Relaxed structures from a DFT study of the reaction (O)2AlMe* + H2O → (O)2Al(OH)* + CH4 (co-reactant's ligand exchange; following O-H* + AlMe3 → O-AlMe2* + CH4 and then O-H* + O-AlMe2* → (O)2AlMe* + CH4; the grafted Al is bonded to one Al, two O and one OH of the surface) on hydroxylated α-Al2O3(0001), with 15.3 bridging OH per nm²

They can include metastable forms and reference structures, such as a clean host or a free molecule. Learned potentials proposed many of the starting structures, and made any amorphous part.

A slab (Al50CH24O85), relaxed in r2SCAN+rVV10 with the first 35 atoms held:
160
Lattice="12.5758 0 0 -6.2879 10.891 0 0 0 22.5" pbc="T T F"
Al 0.001 0 6
Al 8.085 1.556 6
Al 3.594 3.112 6
Al -0.897 4.668 6
Al 7.187 6.224 6
Al 2.696 7.78 6
Al -1.796 9.335 6
O 11.002 0.59 6.137
O 1.299 1.069 6.137
O 3.871 1.453 6.137
O 6.511 2.146 6.137
O 9.383 2.625 6.137
O -0.621 3.009 6.137
O 2.019 3.702 6.137
O 4.892 4.181 6.137
O 7.464 4.565 6.137
O -2.472 5.258 6.137
O 0.401 5.737 6.137
O 2.972 6.121 6.137
O 5.612 6.814 6.137
O -4.091 7.293 6.137
O -1.519 7.677 6.137
O 1.121 8.369 6.137
O 3.994 8.848 6.137
O 6.565 9.233 6.137
O -3.37 9.925 6.137
O -0.498 10.404 6.137
O 2.074 10.788 6.137
Al 5.39 1.038 7.002
Al 0.899 2.594 7.002
Al 8.984 4.149 7.002
Al 4.492 5.705 7.002
Al 0.001 7.261 7.002
Al -4.49 8.817 7.002
Al 3.594 10.373 7.002
Al 2.694 0.518 7.282
Al 10.779 2.073 7.281
Al 6.292 3.63 7.282
Al 1.797 5.188 7.277
Al -2.696 6.744 7.278
Al 5.391 8.298 7.283
Al 0.901 9.855 7.281
O 4.276 0.07 8.282
O 6.79 0.558 8.28
O 9.6 0.931 8.28
O -0.214 1.619 8.281
O 2.298 2.118 8.283
O 5.111 2.492 8.285
O 7.87 3.174 8.282
O 10.379 3.667 8.276
O 0.616 4.045 8.283
O 3.381 4.726 8.281
O 5.891 5.222 8.284
O 8.7 5.597 8.279
O -1.125 6.293 8.266
O 1.401 6.785 8.275
O 4.21 7.154 8.278
O 6.97 7.843 8.279
O -3.094 8.341 8.275
O -0.289 8.716 8.279
O 2.479 9.401 8.281
O 4.992 9.892 8.28
O -4.775 10.269 8.277
Al -0.918 4.67 9.145
Al 8.091 1.551 9.155
Al 3.603 3.106 9.15
Al 7.194 6.222 9.156
Al 2.701 7.785 9.162
Al -1.806 9.341 9.156
Al -6.286 10.885 9.153
Al 5.396 1.032 9.617
Al 0.894 2.586 9.608
Al 8.981 4.146 9.621
Al 4.509 5.703 9.605
Al -0.021 7.293 9.588
Al -4.493 8.813 9.614
Al 3.596 10.364 9.62
O 0.168 5.648 10.4
O 2.983 6.321 10.441
O 8.366 0.114 10.468
O 11.19 0.477 10.471
O 1.12 0.966 10.467
O 3.87 1.68 10.465
O 6.701 2.029 10.47
O 9.203 2.516 10.472
O -0.616 3.229 10.46
O 2.221 3.604 10.475
O 4.696 4.086 10.505
O 7.459 4.781 10.467
O -2.286 5.131 10.481
O 5.802 6.696 10.468
O 8.299 7.178 10.458
O -1.531 7.897 10.461
O 1.308 8.241 10.465
O 3.805 8.729 10.472
O 6.566 9.457 10.463
O -3.185 9.817 10.459
O -0.68 10.292 10.47
Al 1.715 5.229 11.185
Al 2.701 0.509 11.387
Al 10.786 2.074 11.395
Al 6.303 3.623 11.397
Al -2.7 6.727 11.394
Al 5.391 8.294 11.389
Al 0.913 9.835 11.391
Al 12.558 0.02 11.727
Al 8.07 1.564 11.729
Al 3.585 3.117 11.734
Al -0.86 4.654 11.744
Al 7.171 6.24 11.731
Al -1.815 9.34 11.731
Al 2.66 7.742 11.774
O 6.948 0.427 12.612
H 4.835 0.583 12.647
O 9.615 1.103 12.572
O -0.409 1.547 12.626
O 2.461 1.997 12.62
O 5.133 2.632 12.561
O 7.671 3.09 12.632
O -2.004 3.559 12.637
O 0.694 4.277 12.573
O 6.044 5.103 12.626
O 8.709 5.769 12.577
O -1.267 6.217 12.606
O 1.635 6.557 12.602
H -0.534 6.862 12.582
O 4.244 7.304 12.564
O 6.771 7.768 12.619
O -2.956 8.22 12.576
H 7.533 8.373 12.632
O -0.265 8.85 12.556
O 2.273 9.293 12.635
O 5.143 9.778 12.611
O -4.763 10.439 12.568
O -2.213 10.868 12.626
H 0.336 2.173 12.66
H 8.419 3.711 12.663
H 3.041 9.889 12.658
H 4.01 5.211 12.82
O 3.263 4.576 12.863
H 7.33 0.136 13.443
H 2.861 1.689 13.437
H -1.587 3.254 13.448
H 6.454 4.825 13.449
H 5.534 9.488 13.439
H 9.778 1.356 13.481
H 5.316 2.852 13.473
H 8.86 6.001 13.502
H 4.393 7.554 13.476
H -2.791 8.025 13.504
H -0.093 9.043 13.478
H -4.601 10.683 13.478
Al 1.702 5.183 13.678
H -1.851 6.322 14.171
O -2.465 6.611 14.896
C 1.59 5.204 15.618
H -2.124 6.258 15.72
H 1.58 4.197 16.045
H 0.677 5.704 15.955
H 2.425 5.739 16.079

A slab (Al50CH24O85), relaxed in r2SCAN+rVV10 with the first 35 atoms held:
160
Lattice="12.5758 0 0 -6.2879 10.891 0 0 0 22.5" pbc="T T F"
Al 0.001 0 6
Al 8.085 1.556 6
Al 3.594 3.112 6
Al -0.897 4.668 6
Al 7.187 6.224 6
Al 2.696 7.78 6
Al -1.796 9.335 6
O 11.002 0.59 6.137
O 1.299 1.069 6.137
O 3.871 1.453 6.137
O 6.511 2.146 6.137
O 9.383 2.625 6.137
O -0.621 3.009 6.137
O 2.019 3.702 6.137
O 4.892 4.181 6.137
O 7.464 4.565 6.137
O -2.472 5.258 6.137
O 0.401 5.737 6.137
O 2.972 6.121 6.137
O 5.612 6.814 6.137
O -4.091 7.293 6.137
O -1.519 7.677 6.137
O 1.121 8.369 6.137
O 3.994 8.848 6.137
O 6.565 9.233 6.137
O -3.37 9.925 6.137
O -0.498 10.404 6.137
O 2.074 10.788 6.137
Al 5.39 1.038 7.002
Al 0.899 2.594 7.002
Al 8.984 4.149 7.002
Al 4.492 5.705 7.002
Al 0.001 7.261 7.002
Al -4.49 8.817 7.002
Al 3.594 10.373 7.002
Al 2.695 0.518 7.28
Al 10.779 2.074 7.281
Al 6.29 3.63 7.281
Al 1.797 5.189 7.279
Al -2.695 6.743 7.279
Al 5.389 8.298 7.283
Al 0.901 9.854 7.282
O 4.275 0.067 8.281
O 6.789 0.559 8.281
O 9.599 0.934 8.28
O -0.215 1.62 8.281
O 2.298 2.113 8.276
O 5.109 2.489 8.281
O 7.869 3.177 8.284
O 10.381 3.67 8.279
O 0.614 4.044 8.278
O 3.38 4.73 8.278
O 5.892 5.224 8.28
O 8.701 5.6 8.282
O -1.12 6.291 8.274
O 1.4 6.786 8.277
O 4.209 7.155 8.28
O 6.971 7.844 8.28
O -3.093 8.339 8.277
O -0.286 8.714 8.278
O 2.479 9.401 8.283
O 4.992 9.894 8.28
O -4.775 10.268 8.279
Al 3.597 3.108 9.144
Al -0.905 4.669 9.149
Al 7.188 6.222 9.15
Al -1.8 9.336 9.15
Al 8.09 1.553 9.154
Al 2.701 7.783 9.173
Al 6.288 10.887 9.154
Al 5.392 1.035 9.614
Al 0.896 2.587 9.607
Al 8.983 4.149 9.618
Al 4.495 5.706 9.607
Al -0.004 7.276 9.595
Al -4.498 8.819 9.611
Al 3.593 10.366 9.619
O 0.197 5.638 10.429
O 8.363 0.122 10.466
O 11.187 0.48 10.471
O 1.116 0.962 10.466
O 3.869 1.675 10.462
O 6.695 2.034 10.473
O 9.199 2.523 10.473
O -0.616 3.228 10.461
O 2.209 3.59 10.455
O 4.7 4.079 10.479
O 7.464 4.788 10.47
O -2.283 5.136 10.484
O 2.974 6.332 10.451
O 5.8 6.7 10.464
O 8.298 7.187 10.462
O -1.526 7.895 10.46
O 1.305 8.247 10.469
O 3.801 8.737 10.474
O 6.562 9.456 10.465
O -3.186 9.812 10.466
O -0.682 10.294 10.468
Al 1.763 5.202 11.29
Al 2.696 0.513 11.389
Al 10.783 2.079 11.391
Al 6.291 3.628 11.395
Al -2.703 6.732 11.369
Al 5.378 8.298 11.39
Al 0.914 9.843 11.385
Al 12.554 0.024 11.727
Al 8.064 1.572 11.729
Al 3.57 3.12 11.711
Al -0.847 4.657 11.735
Al 7.16 6.245 11.719
Al -1.812 9.356 11.72
Al 2.639 7.742 11.791
H -0.547 6.901 12.478
O 6.938 0.434 12.607
O 9.61 1.116 12.573
O -0.411 1.554 12.626
O 2.447 2.001 12.605
O 5.107 2.66 12.572
O 7.661 3.095 12.635
O -2 3.572 12.644
O 0.668 4.291 12.626
O 6.039 5.112 12.615
O 8.709 5.777 12.582
O -1.273 6.25 12.599
O 4.236 7.31 12.558
O 6.769 7.768 12.626
O -2.943 8.221 12.598
H 7.515 8.391 12.637
O -0.269 8.856 12.551
O 2.268 9.309 12.634
O 5.137 9.784 12.61
O -4.768 10.434 12.569
O -2.218 10.872 12.628
H 4.826 0.592 12.657
H 0.336 2.178 12.658
H 8.412 3.71 12.668
O 3.166 4.644 12.655
H 3.906 5.282 12.672
O 1.609 6.596 12.66
H 3.038 9.9 12.652
H 7.315 0.142 13.44
H 2.826 1.728 13.443
H -1.543 3.231 13.418
H 6.428 4.829 13.446
H 5.511 9.493 13.444
H 9.769 1.369 13.481
H 5.264 2.91 13.482
H 8.804 6.118 13.472
H 4.393 7.5 13.482
H -2.576 7.984 13.452
H -0.047 9.011 13.469
H -4.604 10.689 13.476
Al 1.576 5.256 13.813
H -0.753 6.019 14.062
O -0.048 5.948 14.784
H 2.818 3.734 15.467
C 2.51 4.786 15.487
H -0.363 5.385 15.495
H 3.442 5.361 15.559
H 1.975 4.949 16.427

A slab (Al50CH24O85), relaxed in r2SCAN+rVV10 with the first 35 atoms held:
160
Lattice="12.5758 0 0 -6.2879 10.891 0 0 0 22.5" pbc="T T F"
Al 0.001 0 6
Al 8.085 1.556 6
Al 3.594 3.112 6
Al -0.897 4.668 6
Al 7.187 6.224 6
Al 2.696 7.78 6
Al -1.796 9.335 6
O 11.002 0.59 6.137
O 1.299 1.069 6.137
O 3.871 1.453 6.137
O 6.511 2.146 6.137
O 9.383 2.625 6.137
O -0.621 3.009 6.137
O 2.019 3.702 6.137
O 4.892 4.181 6.137
O 7.464 4.565 6.137
O -2.472 5.258 6.137
O 0.401 5.737 6.137
O 2.972 6.121 6.137
O 5.612 6.814 6.137
O -4.091 7.293 6.137
O -1.519 7.677 6.137
O 1.121 8.369 6.137
O 3.994 8.848 6.137
O 6.565 9.233 6.137
O -3.37 9.925 6.137
O -0.498 10.404 6.137
O 2.074 10.788 6.137
Al 5.39 1.038 7.002
Al 0.899 2.594 7.002
Al 8.984 4.149 7.002
Al 4.492 5.705 7.002
Al 0.001 7.261 7.002
Al -4.49 8.817 7.002
Al 3.594 10.373 7.002
Al 2.694 0.518 7.282
Al 10.78 2.073 7.282
Al 6.292 3.63 7.281
Al 1.796 5.188 7.277
Al -2.695 6.743 7.279
Al 5.391 8.298 7.283
Al 0.901 9.856 7.279
O 4.275 0.07 8.282
O 6.79 0.558 8.279
O 9.6 0.93 8.28
O -0.214 1.619 8.281
O 2.298 2.117 8.283
O 5.111 2.491 8.285
O 7.869 3.174 8.282
O 10.38 3.666 8.276
O 0.615 4.046 8.284
O 3.382 4.727 8.28
O 5.892 5.222 8.284
O 8.7 5.597 8.279
O -1.124 6.294 8.267
O 1.401 6.787 8.274
O 4.211 7.154 8.276
O 6.971 7.843 8.281
O -3.094 8.341 8.276
O -0.287 8.718 8.278
O 2.479 9.401 8.279
O 4.992 9.892 8.28
O -4.775 10.268 8.28
Al 3.601 3.107 9.15
Al 8.091 1.551 9.154
Al -0.917 4.669 9.152
Al 7.195 6.222 9.156
Al 2.703 7.786 9.153
Al -1.806 9.34 9.151
Al 6.289 10.886 9.158
Al 5.394 1.036 9.615
Al 0.892 2.585 9.61
Al 8.982 4.144 9.62
Al 4.511 5.703 9.605
Al -0.018 7.291 9.588
Al -4.497 8.814 9.617
Al 3.599 10.364 9.618
O 0.169 5.65 10.402
O 2.978 6.318 10.434
O 8.365 0.109 10.469
O 11.191 0.477 10.469
O 1.119 0.965 10.469
O 3.869 1.68 10.466
O 6.701 2.029 10.471
O 9.203 2.513 10.471
O -0.613 3.232 10.466
O 2.219 3.604 10.475
O 4.696 4.085 10.502
O 7.462 4.782 10.468
O -2.286 5.13 10.475
O 5.804 6.698 10.467
O 8.305 7.181 10.463
O -1.525 7.904 10.457
O 1.307 8.246 10.466
O 3.802 8.727 10.468
O 6.562 9.454 10.468
O -3.186 9.814 10.466
O -0.681 10.297 10.468
Al 1.713 5.226 11.191
Al 2.697 0.512 11.391
Al 10.791 2.075 11.397
Al 6.304 3.624 11.399
Al -2.684 6.723 11.386
Al 5.389 8.289 11.411
Al 0.906 9.837 11.384
Al 12.556 0.013 11.735
Al 8.074 1.567 11.727
Al 3.584 3.12 11.732
Al 7.17 6.244 11.728
Al 2.672 7.732 11.748
Al -1.816 9.347 11.72
Al -0.868 4.668 11.764
O 6.952 0.426 12.611
H 4.83 0.594 12.643
O 9.615 1.097 12.569
O -0.41 1.542 12.629
O 2.458 2.003 12.619
O 5.129 2.635 12.564
O 7.67 3.088 12.632
O -2.012 3.551 12.63
O 0.692 4.293 12.586
O 6.042 5.105 12.617
O 8.711 5.758 12.57
O -1.303 6.218 12.609
O 1.634 6.579 12.605
H -0.56 6.846 12.624
O 4.241 7.304 12.56
O 6.778 7.765 12.623
O -2.937 8.215 12.607
H 7.527 8.382 12.65
O -0.267 8.867 12.569
O 2.295 9.298 12.638
O 5.125 9.78 12.6
H 3.059 9.905 12.598
O -4.761 10.436 12.567
O -2.212 10.871 12.625
H 0.335 2.166 12.668
H 8.422 3.705 12.663
O 3.255 4.593 12.838
H 3.997 5.237 12.796
H 7.337 0.163 13.45
H 2.847 1.697 13.442
H -2.553 7.932 13.44
H 9.791 1.323 13.481
H 5.309 2.861 13.476
H -1.616 3.265 13.458
H 6.426 4.841 13.456
H 8.876 6.016 13.477
H 4.294 7.556 13.492
H -0.132 9.145 13.475
H 5.395 9.512 13.482
H -4.601 10.654 13.484
Al 1.707 5.204 13.68
H 2.752 8.722 14.31
O 3.311 8.409 15.05
H 2.788 7.73 15.487
C 1.686 5.247 15.626
H 1.416 4.274 16.05
H 2.662 5.504 16.05
H 0.957 5.965 16.015

A slab (Al50CH24O85), relaxed in r2SCAN+rVV10 with the first 35 atoms held:
160
Lattice="12.5758 0 0 -6.2879 10.891 0 0 0 22.5" pbc="T T F"
Al 0.001 0 6
Al 8.085 1.556 6
Al 3.594 3.112 6
Al -0.897 4.668 6
Al 7.187 6.224 6
Al 2.696 7.78 6
Al -1.796 9.335 6
O 11.002 0.59 6.137
O 1.299 1.069 6.137
O 3.871 1.453 6.137
O 6.511 2.146 6.137
O 9.383 2.625 6.137
O -0.621 3.009 6.137
O 2.019 3.702 6.137
O 4.892 4.181 6.137
O 7.464 4.565 6.137
O -2.472 5.258 6.137
O 0.401 5.737 6.137
O 2.972 6.121 6.137
O 5.612 6.814 6.137
O -4.091 7.293 6.137
O -1.519 7.677 6.137
O 1.121 8.369 6.137
O 3.994 8.848 6.137
O 6.565 9.233 6.137
O -3.37 9.925 6.137
O -0.498 10.404 6.137
O 2.074 10.788 6.137
Al 5.39 1.038 7.002
Al 0.899 2.594 7.002
Al 8.984 4.149 7.002
Al 4.492 5.705 7.002
Al 0.001 7.261 7.002
Al -4.49 8.817 7.002
Al 3.594 10.373 7.002
Al 2.694 0.518 7.281
Al 10.779 2.073 7.283
Al 6.292 3.63 7.281
Al 1.796 5.188 7.278
Al -2.694 6.743 7.279
Al 5.391 8.298 7.282
Al 0.9 9.856 7.28
O 4.274 0.07 8.28
O 6.79 0.559 8.278
O 9.599 0.93 8.282
O -0.215 1.619 8.281
O 2.297 2.118 8.283
O 5.11 2.492 8.284
O 7.87 3.174 8.282
O 10.38 3.666 8.277
O 0.615 4.046 8.284
O 3.381 4.727 8.281
O 5.892 5.222 8.284
O 8.7 5.598 8.279
O -1.123 6.293 8.266
O 1.402 6.786 8.275
O 4.211 7.154 8.278
O 6.971 7.843 8.28
O -3.094 8.341 8.275
O -0.286 8.716 8.277
O 2.479 9.401 8.281
O 4.992 9.892 8.28
O -4.776 10.269 8.277
Al 3.601 3.106 9.149
Al 8.089 1.552 9.158
Al -0.917 4.67 9.152
Al 7.197 6.221 9.154
Al 2.701 7.786 9.156
Al -1.804 9.34 9.153
Al -6.286 10.886 9.153
Al 5.395 1.034 9.615
Al 0.891 2.588 9.61
Al 8.983 4.142 9.621
Al 4.51 5.702 9.604
Al -0.018 7.293 9.59
Al -4.492 8.813 9.613
Al 3.593 10.367 9.62
O 0.17 5.651 10.403
O 2.983 6.319 10.44
O 8.361 0.107 10.474
O 11.191 0.476 10.472
O 1.119 0.966 10.466
O 3.869 1.682 10.463
O 6.701 2.032 10.465
O 9.201 2.512 10.474
O -0.614 3.232 10.466
O 2.219 3.605 10.476
O 4.696 4.086 10.503
O 7.462 4.782 10.468
O -2.287 5.13 10.475
O 5.806 6.697 10.466
O 8.303 7.181 10.464
O -1.53 7.901 10.452
O 1.312 8.244 10.468
O 3.807 8.728 10.471
O 6.567 9.456 10.463
O -3.188 9.812 10.464
O -0.684 10.292 10.459
Al 1.713 5.226 11.194
Al 2.7 0.51 11.386
Al 10.788 2.077 11.4
Al 6.304 3.62 11.395
Al -2.684 6.725 11.384
Al 5.398 8.295 11.386
Al 0.897 9.835 11.396
Al 12.559 0.022 11.727
Al 8.07 1.558 11.736
Al 3.582 3.118 11.732
Al 7.171 6.24 11.727
Al -1.812 9.344 11.725
Al -0.869 4.67 11.764
Al 2.673 7.732 11.755
O 6.933 0.429 12.588
H 4.834 0.586 12.632
O 9.617 1.093 12.57
O -0.408 1.545 12.629
O 2.457 1.999 12.619
O 5.128 2.638 12.563
O 7.67 3.086 12.634
O -2.013 3.553 12.632
O 0.691 4.291 12.583
O 6.047 5.103 12.625
O 8.711 5.757 12.57
O -1.304 6.22 12.608
O 1.642 6.575 12.61
H -0.571 6.86 12.623
O 4.254 7.298 12.555
O 6.777 7.765 12.625
O -2.943 8.215 12.604
H 7.536 8.372 12.647
O -0.272 8.869 12.563
O 2.309 9.29 12.633
O 5.145 9.776 12.61
H 3.065 9.906 12.629
O -4.763 10.435 12.567
O -2.216 10.874 12.617
H 0.335 2.172 12.667
H 8.426 3.697 12.662
O 3.253 4.584 12.85
H 4.002 5.217 12.808
H 2.86 1.69 13.434
H 6.46 4.813 13.443
H -2.555 7.943 13.439
H 5.533 9.491 13.44
H 7.107 0.22 13.51
H 9.772 1.316 13.487
H 5.305 2.86 13.476
H -1.616 3.265 13.458
H 8.884 6.016 13.475
H 4.416 7.529 13.469
H -0.109 9.085 13.492
H -4.596 10.681 13.476
Al 1.699 5.2 13.685
H 1.687 9.283 14.194
O 1.076 9.524 14.937
C 1.648 5.254 15.627
H 1.178 8.848 15.61
H 0.711 5.69 15.986
H 2.463 5.854 16.045
H 1.727 4.26 16.076

A slab (Al50CH22O84), relaxed in r2SCAN+rVV10 with the first 35 atoms held:
157
Lattice="12.5758 0 0 -6.2879 10.891 0 0 0 22.5" pbc="T T F"
Al 0.001 0 6
Al 8.085 1.556 6
Al 3.594 3.112 6
Al -0.897 4.668 6
Al 7.187 6.224 6
Al 2.696 7.78 6
Al -1.796 9.335 6
O 11.002 0.59 6.137
O 1.299 1.069 6.137
O 3.871 1.453 6.137
O 6.511 2.146 6.137
O 9.383 2.625 6.137
O -0.621 3.009 6.137
O 2.019 3.702 6.137
O 4.892 4.181 6.137
O 7.464 4.565 6.137
O -2.472 5.258 6.137
O 0.401 5.737 6.137
O 2.972 6.121 6.137
O 5.612 6.814 6.137
O -4.091 7.293 6.137
O -1.519 7.677 6.137
O 1.121 8.369 6.137
O 3.994 8.848 6.137
O 6.565 9.233 6.137
O -3.37 9.925 6.137
O -0.498 10.404 6.137
O 2.074 10.788 6.137
Al 5.39 1.038 7.002
Al 0.899 2.594 7.002
Al 8.984 4.149 7.002
Al 4.492 5.705 7.002
Al 0.001 7.261 7.002
Al -4.49 8.817 7.002
Al 3.594 10.373 7.002
Al 2.695 0.52 7.28
Al 10.78 2.073 7.281
Al 6.288 3.631 7.282
Al 1.801 5.188 7.281
Al -2.695 6.743 7.278
Al 5.387 8.298 7.283
Al 0.902 9.853 7.282
O 4.275 0.064 8.28
O 6.789 0.558 8.28
O 9.599 0.935 8.277
O -0.215 1.621 8.279
O 2.298 2.113 8.279
O 5.107 2.486 8.279
O 7.87 3.178 8.282
O 10.382 3.678 8.282
O 0.619 4.042 8.271
O 3.377 4.73 8.279
O 5.891 5.224 8.275
O 8.701 5.602 8.286
O -1.118 6.29 8.275
O 1.4 6.784 8.277
O 4.207 7.154 8.282
O 6.969 7.846 8.279
O -3.092 8.337 8.281
O -0.288 8.71 8.281
O 2.48 9.4 8.282
O 4.993 9.895 8.278
O -4.775 10.267 8.28
Al -0.883 4.67 9.129
Al 7.177 6.221 9.148
Al -1.796 9.335 9.145
Al 12.573 0.001 9.154
Al 8.089 1.554 9.151
Al 3.595 3.111 9.153
Al 2.7 7.777 9.175
Al 5.389 1.038 9.612
Al 0.903 2.59 9.612
Al 8.981 4.152 9.613
Al 4.481 5.704 9.62
Al 0.011 7.257 9.603
Al -4.506 8.828 9.606
Al 3.593 10.364 9.615
O -0.63 3.224 10.445
O 0.208 5.624 10.442
O 8.364 0.124 10.461
O 11.183 0.48 10.469
O 1.112 0.959 10.464
O 3.869 1.669 10.463
O 6.697 2.031 10.468
O 9.198 2.526 10.467
O 2.199 3.585 10.472
O 4.713 4.069 10.46
O 7.468 4.791 10.469
O -2.281 5.164 10.492
O 2.965 6.334 10.468
O 5.797 6.698 10.467
O 8.285 7.195 10.456
O -1.517 7.878 10.481
O 1.301 8.258 10.461
O 3.801 8.739 10.471
O 6.559 9.457 10.467
O -3.186 9.808 10.468
O -0.684 10.291 10.466
Al -2.742 6.75 11.34
Al 2.692 0.52 11.395
Al 10.775 2.073 11.388
Al 6.292 3.626 11.391
Al 1.807 5.172 11.431
Al 5.375 8.298 11.396
Al 0.918 9.844 11.372
Al 12.551 0.026 11.727
Al 8.059 1.57 11.725
Al 3.579 3.124 11.722
Al -0.885 4.65 11.668
Al 7.154 6.243 11.724
Al -1.818 9.372 11.713
Al 2.645 7.749 11.778
H -0.7 7.125 12.467
O 6.939 0.424 12.606
O 9.604 1.115 12.571
O -0.422 1.559 12.62
O 2.43 2 12.586
O 5.121 2.64 12.566
O 7.666 3.093 12.63
O -2.034 3.588 12.611
O 3.186 4.62 12.626
O 6.055 5.104 12.62
O 8.731 5.787 12.562
O 1.578 6.649 12.644
O 4.231 7.32 12.555
O 6.768 7.767 12.627
O -2.92 8.201 12.589
H 7.505 8.4 12.64
O -0.282 8.854 12.565
O 2.266 9.315 12.624
O 5.134 9.789 12.607
H 3.035 9.907 12.643
O -4.771 10.429 12.572
O -2.223 10.87 12.634
H 4.806 0.608 12.668
H 0.322 2.185 12.671
H 8.429 3.693 12.655
O 0.567 4.333 12.668
H 3.899 5.275 12.678
O -1.132 6.275 12.739
H 7.346 0.137 13.427
H -1.585 3.291 13.408
H 6.448 4.812 13.445
H 9.77 1.373 13.477
H 2.743 1.781 13.466
H 5.267 2.911 13.472
H 8.858 6.065 13.469
H 4.373 7.469 13.489
H -2.597 7.964 13.459
H -0.099 9.121 13.467
H 5.489 9.501 13.451
H -4.606 10.694 13.477
Al 0.502 5.777 13.662
C 0.344 5.911 15.596
H 0.053 6.917 15.917
H -0.405 5.222 15.996
H 1.29 5.683 16.095

A slab (Al50H20O85), relaxed in r2SCAN+rVV10 with the first 35 atoms held:
155
Lattice="12.5758 0 0 -6.2879 10.891 0 0 0 22.5" pbc="T T F"
Al 0.001 0 6
Al 8.085 1.556 6
Al 3.594 3.112 6
Al -0.897 4.668 6
Al 7.187 6.224 6
Al 2.696 7.78 6
Al -1.796 9.335 6
O 11.002 0.59 6.137
O 1.299 1.069 6.137
O 3.871 1.453 6.137
O 6.511 2.146 6.137
O 9.383 2.625 6.137
O -0.621 3.009 6.137
O 2.019 3.702 6.137
O 4.892 4.181 6.137
O 7.464 4.565 6.137
O -2.472 5.258 6.137
O 0.401 5.737 6.137
O 2.972 6.121 6.137
O 5.612 6.814 6.137
O -4.091 7.293 6.137
O -1.519 7.677 6.137
O 1.121 8.369 6.137
O 3.994 8.848 6.137
O 6.565 9.233 6.137
O -3.37 9.925 6.137
O -0.498 10.404 6.137
O 2.074 10.788 6.137
Al 5.39 1.038 7.002
Al 0.899 2.594 7.002
Al 8.984 4.149 7.002
Al 4.492 5.705 7.002
Al 0.001 7.261 7.002
Al -4.49 8.817 7.002
Al 3.594 10.373 7.002
Al 2.694 0.518 7.281
Al 10.779 2.073 7.282
Al 6.292 3.63 7.281
Al 1.796 5.188 7.277
Al -2.695 6.743 7.278
Al 5.391 8.298 7.283
Al 0.901 9.855 7.28
O 4.275 0.07 8.282
O 6.79 0.559 8.279
O 9.6 0.931 8.279
O -0.214 1.619 8.281
O 2.298 2.118 8.283
O 5.111 2.492 8.285
O 7.869 3.174 8.282
O 10.379 3.667 8.275
O 0.615 4.046 8.284
O 3.381 4.727 8.281
O 5.892 5.222 8.284
O 8.699 5.598 8.279
O -1.125 6.293 8.265
O 1.402 6.786 8.275
O 4.211 7.154 8.278
O 6.971 7.843 8.281
O -3.094 8.341 8.276
O -0.287 8.717 8.277
O 2.48 9.4 8.281
O 4.993 9.892 8.28
O -4.775 10.269 8.278
Al 3.602 3.106 9.15
Al 8.092 1.55 9.154
Al -0.919 4.669 9.15
Al 7.195 6.222 9.155
Al 2.702 7.785 9.162
Al -1.804 9.34 9.153
Al -6.286 10.886 9.154
Al 5.395 1.034 9.616
Al 0.892 2.586 9.61
Al 8.98 4.144 9.619
Al 4.509 5.704 9.605
Al -0.019 7.293 9.587
Al -4.494 8.814 9.614
Al 3.596 10.364 9.62
O 0.164 5.651 10.399
O 2.982 6.32 10.44
O 8.365 0.113 10.465
O 11.191 0.476 10.47
O 1.12 0.965 10.467
O 3.869 1.68 10.464
O 6.701 2.03 10.47
O 9.202 2.514 10.471
O -0.615 3.232 10.463
O 2.221 3.607 10.474
O 4.696 4.086 10.504
O 7.46 4.783 10.469
O -2.289 5.129 10.475
O 5.804 6.698 10.468
O 8.303 7.182 10.465
O -1.528 7.903 10.455
O 1.308 8.24 10.465
O 3.805 8.729 10.472
O 6.566 9.455 10.465
O -3.186 9.813 10.467
O -0.679 10.294 10.467
Al 1.709 5.231 11.178
Al 2.699 0.51 11.391
Al 10.789 2.075 11.395
Al 6.303 3.622 11.397
Al -2.685 6.724 11.384
Al 5.39 8.295 11.394
Al 0.914 9.835 11.388
Al 12.558 0.02 11.728
Al 8.071 1.564 11.728
Al 3.585 3.116 11.733
Al 7.168 6.242 11.728
Al -1.812 9.347 11.723
Al -0.87 4.666 11.762
Al 2.66 7.741 11.775
O 6.949 0.426 12.611
H 4.83 0.59 12.649
O 9.614 1.099 12.57
O -0.409 1.545 12.627
O 2.454 1.999 12.612
O 5.132 2.631 12.561
O 7.672 3.089 12.631
O -2.011 3.551 12.633
O 0.692 4.28 12.576
O 6.043 5.104 12.624
O 8.71 5.758 12.57
O -1.303 6.216 12.609
O 1.638 6.554 12.602
H -0.562 6.847 12.618
O 4.244 7.304 12.562
O 6.774 7.765 12.627
O -2.939 8.214 12.605
H 7.53 8.376 12.647
O -0.267 8.856 12.559
O 2.272 9.293 12.634
O 5.142 9.778 12.609
O -4.763 10.434 12.569
O -2.213 10.869 12.625
H 0.333 2.173 12.665
H 8.425 3.703 12.659
H 3.038 9.89 12.656
H 4.018 5.202 12.831
O 3.269 4.569 12.87
H 7.341 0.139 13.439
H 6.444 4.821 13.45
H -2.553 7.933 13.438
H 5.517 9.494 13.446
H 9.781 1.35 13.478
H 2.827 1.716 13.451
H 5.303 2.853 13.476
H -1.602 3.261 13.452
H 8.878 6.016 13.476
H 4.388 7.531 13.481
H -0.082 9.084 13.469
H -4.598 10.679 13.479
Al 1.72 5.175 13.663
O 1.79 5.133 15.361
H 1.12 5.485 15.942
